Relaxed surfaces of CuGa2AsTe2 (I-4m2)

Miller indices refer to the conventional cell with roughly a = 4.2 Å, c = 18.0 Å. A slab's termination, or an adsorbate's site, needn't be the most stable one. Unless it was free, the lattice is the bulk crystal's, which may come from another functional.

A (001) slab (2 As, 2 Cu, 4 Ga and 4 Te atoms), relaxed in r2SCAN+rVV10 with the first 6 atoms held:
12
Lattice="4.1403 0 0 0 4.1403 0 0 0 30.5651" pbc="T T F"
As 0 2.07 11.57
Ga 0 0 12.931
Te 2.07 0 14.554
Cu 2.07 2.07 16.011
Te 0 2.07 17.467
Ga 0 0 19.091
Cu 0 0 7.374
Te 2.07 0 8.518
Ga 2.07 2.07 10.243
As 2.07 0 20.426
Ga 2.07 2.07 21.831
Te 0 2.07 23.415

A (116) slab (5 As, 5 Cu, 10 Ga and 10 Te atoms), relaxed in r2SCAN+rVV10:
30
Lattice="5.8553 0 0 0 12.4903 0 0 0 22.7548" pbc="T T F"
Te 1.409 6.297 6.763
Te 1.535 10.58 7.08
As 1.553 2.112 7.152
Ga 0.403 4.171 7.728
Cu 0.411 8.395 7.668
Ga 0.261 0.223 7.851
Cu 2.622 6.353 9.014
Te 4.267 8.347 9.168
Ga 2.836 2.058 9.266
Te 4.21 4.321 9.317
As 4.291 0.063 9.429
Ga 2.844 10.547 9.369
Te 1.374 6.313 11.265
Ga 5.76 8.489 11.334
Ga 5.76 0.022 11.421
Cu 5.717 4.256 11.377
As 1.367 10.501 11.377
Te 1.374 2.198 11.49
As 4.291 8.448 13.326
Te 4.21 4.191 13.438
Ga 2.844 10.454 13.385
Ga 2.836 6.454 13.489
Te 4.267 0.164 13.587
Cu 2.622 2.158 13.741
Ga 0.261 8.288 14.904
Ga 0.403 4.34 15.027
Cu 0.411 0.116 15.086
As 1.553 6.399 15.603
Te 1.535 10.421 15.675
Te 1.409 2.214 15.992
